Relaxed structures: Pbam Ti9Se2(010) on Fm-3m DyH2(110)

5 cells of Ti9Se2(010) on 6 of DyH2(110), with [101] along [1-10]; the film is strained by +0.5% and −4.3% in the plane and +1.9% along its normal. The learned potential PET-MAD placed the film on the substrate, for up to three pairs of terminations. DFT then relaxed up to 6 Å on each side of the interface, with the rest of the substrate held and the rest of the film rigid, and the same atoms of each slab alone.

The interface (42 Dy, 84 H, 20 Se and 90 Ti atoms), relaxed in r2SCAN+rVV10:
236
Lattice="7.309 0 0 0 15.5047 0 0 0 40.32" pbc="T T F"
H 1.835 1.234 6.501
H 5.489 1.234 6.501
H 1.838 3.935 6.501
H 5.493 3.935 6.501
H 1.835 6.403 6.501
H 5.489 6.403 6.501
H 1.838 9.104 6.501
H 5.493 9.104 6.501
H 1.835 11.571 6.501
H 5.489 11.571 6.501
H 1.838 14.272 6.501
H 5.493 14.272 6.501
Dy 0.01 5.166 6.814
Dy 3.665 5.166 6.814
Dy 0.01 10.334 6.814
Dy 3.665 10.334 6.814
Dy 0.01 15.502 6.814
Dy 3.665 15.502 6.814
Dy 1.831 2.584 8.425
Dy 5.486 2.584 8.425
Dy 1.831 7.752 8.425
Dy 5.486 7.752 8.425
Dy 1.831 12.92 8.425
Dy 5.486 12.92 8.425
H 0.004 1.304 8.477
H 3.659 1.304 8.477
H 0.002 3.865 8.48
H 3.656 3.865 8.48
H 0.004 6.472 8.477
H 3.659 6.472 8.477
H 0.002 9.033 8.48
H 3.656 9.033 8.48
H 0.004 11.641 8.477
H 3.659 11.641 8.477
H 0.002 14.201 8.48
H 3.656 14.201 8.48
Dy 0.001 -0.001 10.325
Dy 3.656 -0.001 10.325
H 1.827 1.314 10.313
H 5.481 1.314 10.313
H 1.827 3.856 10.309
H 5.481 3.856 10.309
Dy 0.001 5.168 10.325
Dy 3.656 5.168 10.325
H 1.827 6.482 10.313
H 5.481 6.482 10.313
H 1.827 9.025 10.309
H 5.481 9.025 10.309
Dy 0.001 10.336 10.325
Dy 3.656 10.336 10.325
H 1.827 11.65 10.313
H 5.481 11.65 10.313
H 1.827 14.193 10.309
H 5.481 14.193 10.309
H 0 1.292 12.15
H 3.655 1.292 12.15
Dy 1.827 2.584 12.15
Dy 5.482 2.584 12.15
H 0 3.876 12.15
H 3.655 3.876 12.15
H 0 6.46 12.15
H 3.655 6.46 12.15
Dy 1.827 7.752 12.15
Dy 5.482 7.752 12.15
H 0 9.044 12.15
H 3.655 9.044 12.15
H 0 11.629 12.15
H 3.655 11.629 12.15
Dy 1.827 12.921 12.15
Dy 5.482 12.921 12.15
H 0 14.213 12.15
H 3.655 14.213 12.15
Dy 0 5.14 13.939
H 5.46 6.41 13.945
H 1.823 9.039 13.948
H 5.466 9.072 13.919
Dy 0.004 10.349 13.946
Dy 3.675 0.022 13.951
Dy 7.299 0.02 14.041
H 1.823 1.3 14.023
H 5.489 1.341 14.047
H 1.82 3.853 13.99
Dy 3.624 5.145 13.991
H 1.812 6.464 13.97
Dy 3.634 10.345 14.005
H 1.824 11.649 13.968
H 5.477 11.633 13.952
H 1.828 14.206 14.029
H 5.496 14.221 13.967
H 5.464 3.85 14.066
H 7.274 6.507 15.677
Dy 1.765 7.728 15.728
Dy 5.433 7.761 15.715
H 7.279 8.994 15.684
H 3.669 14.163 15.704
H 3.663 1.344 15.8
H 7.267 3.89 15.823
H 3.558 6.506 15.818
H 3.574 9.012 15.843
H 0.036 11.687 15.772
Dy 1.875 12.886 15.793
Dy 5.492 12.922 15.798
Dy 1.806 2.629 15.868
Dy 5.475 2.573 15.925
H 3.66 11.616 15.871
H 0.08 14.203 15.938
H 7.256 1.284 15.971
H 3.69 3.949 15.978
H 5.371 6.12 17.011
H 1.8 0.977 17.226
Dy 7.168 10.266 17.377
Dy 3.684 15.414 17.432
H 1.806 4.094 17.499
Dy 7.294 5.305 17.478
H 5.474 8.985 17.451
H 5.515 11.532 17.474
H 5.545 14.27 17.462
Dy 3.798 10.281 17.637
Dy 3.531 5.391 17.798
H 1.61 6.758 17.835
H 2.136 13.944 17.794
H 5.56 4.05 17.927
Dy 7.297 15.453 17.889
H 5.335 1.241 17.967
H 1.795 11.041 18.019
H 2.055 8.79 19.059
Ti 2.937 13.473 19.664
Se 5.297 6.708 19.771
Ti 0.625 7.402 19.753
Se 0.448 12.914 19.775
Se 2.181 0.543 19.864
Se 3.582 3.522 19.929
Ti 6.062 4.177 19.923
Ti 1.766 10.544 19.919
Ti 4.842 1.141 19.984
Se 6.556 9.788 20.001
Ti 3.013 8.078 20.637
Ti 5.507 13.979 20.613
Ti 1.337 4.713 20.716
Ti 7.304 1.863 20.796
Ti 4.257 11.136 20.752
Ti 0.741 14.764 21.637
Ti 3.869 5.495 21.672
Ti 5.341 8.494 21.794
Ti 6.752 11.641 21.819
Ti 2.411 2.278 21.85
Ti 2.072 12.324 22.037
Ti 3.449 15.173 22.03
Ti 5.089 2.921 22.102
Ti 6.544 5.974 22.076
Ti 0.757 9.078 22.138
Ti 5.849 0.383 22.798
Ti 1.634 6.618 22.76
Ti 3.074 9.845 22.922
Ti 0.14 3.587 23.014
Ti 4.493 12.841 23.006
Ti 0.928 1.062 23.83
Ti 3.91 7.334 23.833
Ti 2.493 4.259 23.859
Ti 5.403 10.413 23.898
Ti 6.866 13.549 23.866
Ti 3.655 1.687 24.181
Ti 5.135 4.784 24.185
Ti 6.604 7.881 24.173
Ti 0.753 10.999 24.185
Ti 2.194 14.08 24.184
Ti 6.131 2.329 25.15
Ti 0.283 5.43 25.15
Ti 1.745 8.531 25.15
Ti 3.207 11.632 25.15
Ti 4.669 14.733 25.15
Se 2.415 0.405 26.036
Se 3.877 3.506 26.036
Se 5.339 6.607 26.036
Se 6.801 9.707 26.036
Se 0.954 12.809 26.036
Ti 1.396 2.866 26.232
Ti 2.858 5.968 26.232
Ti 4.32 9.068 26.232
Ti 5.782 12.169 26.232
Ti 7.244 15.27 26.232
Ti 4.322 1.311 27.496
Ti 5.784 4.412 27.496
Ti 7.245 7.513 27.496
Ti 1.398 10.614 27.496
Ti 2.86 13.715 27.496
Se 6.801 1.955 27.694
Se 0.954 5.056 27.694
Se 2.416 8.157 27.694
Se 3.878 11.258 27.694
Se 5.339 14.359 27.694
Ti 1.745 0.785 28.578
Ti 3.207 3.886 28.578
Ti 4.669 6.987 28.578
Ti 6.13 10.088 28.578
Ti 0.283 13.188 28.578
Ti 6.564 0.159 29.52
Ti 0.716 3.26 29.52
Ti 2.178 6.361 29.52
Ti 3.64 9.462 29.52
Ti 5.102 12.563 29.52
Ti 5.387 2.694 29.852
Ti 6.848 5.795 29.852
Ti 1.001 8.896 29.852
Ti 2.463 11.997 29.852
Ti 3.925 15.098 29.852
Ti 3.022 2.038 30.808
Ti 4.484 5.139 30.808
Ti 5.946 8.24 30.808
Ti 0.098 11.341 30.808
Ti 1.56 14.441 30.808
Ti 0.636 1.368 31.638
Ti 2.098 4.468 31.638
Ti 3.56 7.569 31.638
Ti 5.021 10.67 31.638
Ti 6.483 13.771 31.638
Ti 5.289 0.805 31.956
Ti 6.751 3.906 31.956
Ti 0.904 7.006 31.956
Ti 2.366 10.107 31.956
Ti 3.828 13.208 31.956
Ti 2.833 0.214 32.93
Ti 4.295 3.315 32.93
Ti 5.757 6.416 32.93
Ti 7.219 9.517 32.93
Ti 1.372 12.618 32.93
Ti 1.701 2.764 33.706
Ti 3.163 5.865 33.706
Ti 4.625 8.966 33.706
Ti 6.087 12.066 33.706
Ti 0.239 15.167 33.706
Se 6.519 2.09 33.838
Se 0.671 5.191 33.838
Se 2.133 8.292 33.838
Se 3.595 11.393 33.838
Se 5.057 14.494 33.838

The strained slab of Pbam Ti9Se2(010) alone (20 Se and 90 Ti atoms), relaxed in r2SCAN+rVV10:
110
Lattice="7.309 0 0 0 15.5047 0 0 0 28" pbc="T T F"
Se 2.156 0.533 6.905
Se 5.047 6.736 6.921
Se 3.572 3.573 6.962
Se 6.609 9.795 6.96
Se 0.646 12.891 6.952
Ti 6.028 4.295 7.078
Ti 3.115 13.594 7.056
Ti 4.703 1.147 7.238
Ti 0.267 7.334 7.238
Ti 1.786 10.493 7.25
Ti 7.286 1.879 7.837
Ti 4.375 11.168 7.818
Ti 1.244 4.667 7.948
Ti 5.645 13.93 7.948
Ti 2.858 7.912 7.981
Ti 3.781 5.418 8.837
Ti 0.867 14.776 8.791
Ti 2.37 2.292 8.919
Ti 5.329 8.57 8.862
Ti 6.776 11.585 8.926
Ti 5.082 2.907 9.223
Ti 6.432 5.969 9.206
Ti 2.169 12.261 9.216
Ti 3.533 15.248 9.212
Ti 0.725 9.026 9.301
Ti 5.959 0.417 9.909
Ti 1.556 6.529 10.025
Ti 3.127 9.813 9.95
Ti 0.064 3.621 10.226
Ti 4.451 12.908 10.25
Ti 3.896 7.35 10.913
Ti 0.964 1.082 10.98
Ti 2.49 4.189 10.997
Ti 5.401 10.401 11.022
Ti 6.88 13.556 10.955
Ti 3.651 1.678 11.317
Ti 5.109 4.775 11.333
Ti 6.584 7.868 11.335
Ti 0.731 10.993 11.321
Ti 2.197 14.066 11.341
Ti 6.116 2.32 12.296
Ti 0.269 5.42 12.296
Ti 1.73 8.521 12.296
Ti 3.192 11.622 12.296
Ti 4.654 14.723 12.296
Se 2.4 0.395 13.182
Se 3.862 3.496 13.182
Se 5.324 6.597 13.182
Se 6.786 9.698 13.182
Se 0.939 12.799 13.182
Ti 1.381 2.857 13.378
Ti 2.843 5.958 13.378
Ti 4.305 9.059 13.378
Ti 5.767 12.16 13.378
Ti 7.229 15.261 13.378
Ti 4.307 1.302 14.642
Ti 5.769 4.403 14.642
Ti 7.23 7.504 14.642
Ti 1.383 10.605 14.642
Ti 2.845 13.706 14.642
Se 6.786 1.946 14.839
Se 0.939 5.047 14.839
Se 2.401 8.148 14.839
Se 3.863 11.249 14.839
Se 5.324 14.35 14.839
Ti 1.73 0.775 15.724
Ti 3.192 3.876 15.724
Ti 4.654 6.977 15.724
Ti 6.115 10.078 15.724
Ti 0.268 13.179 15.724
Ti 6.549 0.149 16.666
Ti 0.701 3.25 16.666
Ti 2.163 6.351 16.666
Ti 3.625 9.452 16.666
Ti 5.087 12.553 16.666
Ti 5.372 2.684 16.998
Ti 6.834 5.785 16.998
Ti 0.986 8.886 16.998
Ti 2.448 11.987 16.998
Ti 3.91 15.088 16.998
Ti 3.007 2.028 17.953
Ti 4.469 5.129 17.953
Ti 5.931 8.23 17.953
Ti 0.083 11.331 17.953
Ti 1.545 14.432 17.953
Ti 0.621 1.358 18.784
Ti 2.083 4.459 18.784
Ti 3.545 7.56 18.784
Ti 5.007 10.661 18.784
Ti 6.468 13.762 18.784
Ti 5.274 0.795 19.102
Ti 6.736 3.896 19.102
Ti 0.889 6.997 19.102
Ti 2.351 10.098 19.102
Ti 3.813 13.199 19.102
Ti 2.818 0.205 20.076
Ti 4.28 3.306 20.076
Ti 5.742 6.407 20.076
Ti 7.204 9.508 20.076
Ti 1.357 12.609 20.076
Ti 1.686 2.754 20.851
Ti 3.148 5.855 20.851
Ti 4.61 8.956 20.851
Ti 6.072 12.057 20.851
Ti 0.225 15.158 20.851
Se 6.504 2.081 20.983
Se 0.657 5.182 20.983
Se 2.118 8.283 20.983
Se 3.58 11.384 20.983
Se 5.042 14.485 20.983
